Relaxed surfaces of AuPdHf (P4/nmm)

Miller indices refer to the conventional cell with roughly a = 3.5 Å, c = 8.7 Å. A slab's termination, or an adsorbate's site, needn't be the most stable one. Unless it was free, the lattice is the bulk crystal's, which may come from another functional.

A (110) slab (6 Au, 6 Hf and 6 Pd atoms), relaxed in RPBE:
18
Lattice="5.013 0 0 0 8.7825 0 0 0 20.013" pbc="T T F"
Au 0 0.779 7.428
Au 2.507 8.003 7.428
Hf 2.507 2.267 7.568
Pd 0 3.618 7.645
Pd 2.507 5.164 7.645
Hf 0 6.515 7.568
Au 2.507 0.758 10.007
Hf 0 2.269 10.007
Pd 2.507 3.564 10.007
Pd 0 5.219 10.007
Hf 2.507 6.514 10.007
Au 0 8.025 10.007
Hf 2.507 2.267 12.445
Pd 0 3.618 12.368
Pd 2.507 5.164 12.368
Hf 0 6.515 12.445
Au 0 0.779 12.585
Au 2.507 8.003 12.585

A (110) slab with H added as an adsorbate (6 Au, 1 H, 6 Hf and 6 Pd atoms), relaxed in RPBE with the first 12 atoms held:
19
Lattice="5.013 0 0 0 8.7825 0 0 0 20.013" pbc="T T F"
Au 0 0.779 6.178
Au 2.507 8.003 6.178
Hf 2.507 2.267 6.318
Hf 0 6.515 6.318
Pd 0 3.618 6.395
Pd 2.507 5.164 6.395
Au 2.507 0.758 8.757
Hf 0 2.269 8.757
Pd 2.507 3.564 8.757
Pd 0 5.219 8.757
Hf 2.507 6.514 8.757
Au 0 8.025 8.757
Hf 2.515 2.247 11.207
Pd 0.043 3.62 11.171
Pd 2.529 5.173 11.153
Hf 0.041 6.527 11.193
Au 0.021 0.764 11.327
Au 2.531 8.007 11.33
H 3.458 3.888 12.17

A (110) slab with H added as an adsorbate (6 Au, 1 H, 6 Hf and 6 Pd atoms), relaxed in RPBE with the first 12 atoms held:
19
Lattice="5.013 0 0 0 8.7825 0 0 0 20.013" pbc="T T F"
Au 0 0.779 6.178
Au 2.507 8.003 6.178
Hf 2.507 2.267 6.318
Hf 0 6.515 6.318
Pd 0 3.618 6.395
Pd 2.507 5.164 6.395
Au 2.507 0.758 8.757
Hf 0 2.269 8.757
Pd 2.507 3.564 8.757
Pd 0 5.219 8.757
Hf 2.507 6.514 8.757
Au 0 8.025 8.757
Hf 2.508 2.271 11.21
Pd 0.027 3.609 11.157
Pd 2.48 5.174 11.157
Hf 5.012 6.512 11.21
Au 0.005 0.768 11.324
Au 2.501 8.014 11.324
H 3.76 4.391 12.208

A (110) slab with H added as an adsorbate (6 Au, 1 H, 6 Hf and 6 Pd atoms), relaxed in RPBE with the first 12 atoms held:
19
Lattice="5.013 0 0 0 8.7825 0 0 0 20.013" pbc="T T F"
Au 0 0.779 6.178
Au 2.507 8.003 6.178
Hf 2.507 2.267 6.318
Hf 0 6.515 6.318
Pd 0 3.618 6.395
Pd 2.507 5.164 6.395
Au 2.507 0.758 8.757
Hf 0 2.269 8.757
Pd 2.507 3.564 8.757
Pd 0 5.219 8.757
Hf 2.507 6.514 8.757
Au 0 8.025 8.757
Pd 2.507 5.178 11.099
Hf 2.507 2.255 11.191
Pd 0 3.621 11.203
Hf 0 6.544 11.223
Au 0 0.781 11.339
Au 2.507 8.02 11.33
H 0 4.92 12.439

A (110) slab with CO added as an adsorbate (6 Au, 1 C, 6 Hf, 1 O and 6 Pd atoms), relaxed in RPBE with the first 12 atoms held:
20
Lattice="5.013 0 0 0 8.7825 0 0 0 20.013" pbc="T T F"
Au 0 0.779 6.178
Au 2.507 8.003 6.178
Hf 2.507 2.267 6.318
Hf 0 6.515 6.318
Pd 0 3.618 6.395
Pd 2.507 5.164 6.395
Au 2.507 0.758 8.757
Hf 0 2.269 8.757
Pd 2.507 3.564 8.757
Pd 0 5.219 8.757
Hf 2.507 6.514 8.757
Au 0 8.025 8.757
Pd 2.514 5.173 11.141
Pd 0.023 3.653 11.157
Hf 0.021 6.566 11.186
Au 0.004 0.761 11.322
Hf 2.501 2.208 11.264
Au 2.515 8.006 11.332
C 3.362 3.665 12.753
O 3.669 4.161 13.788
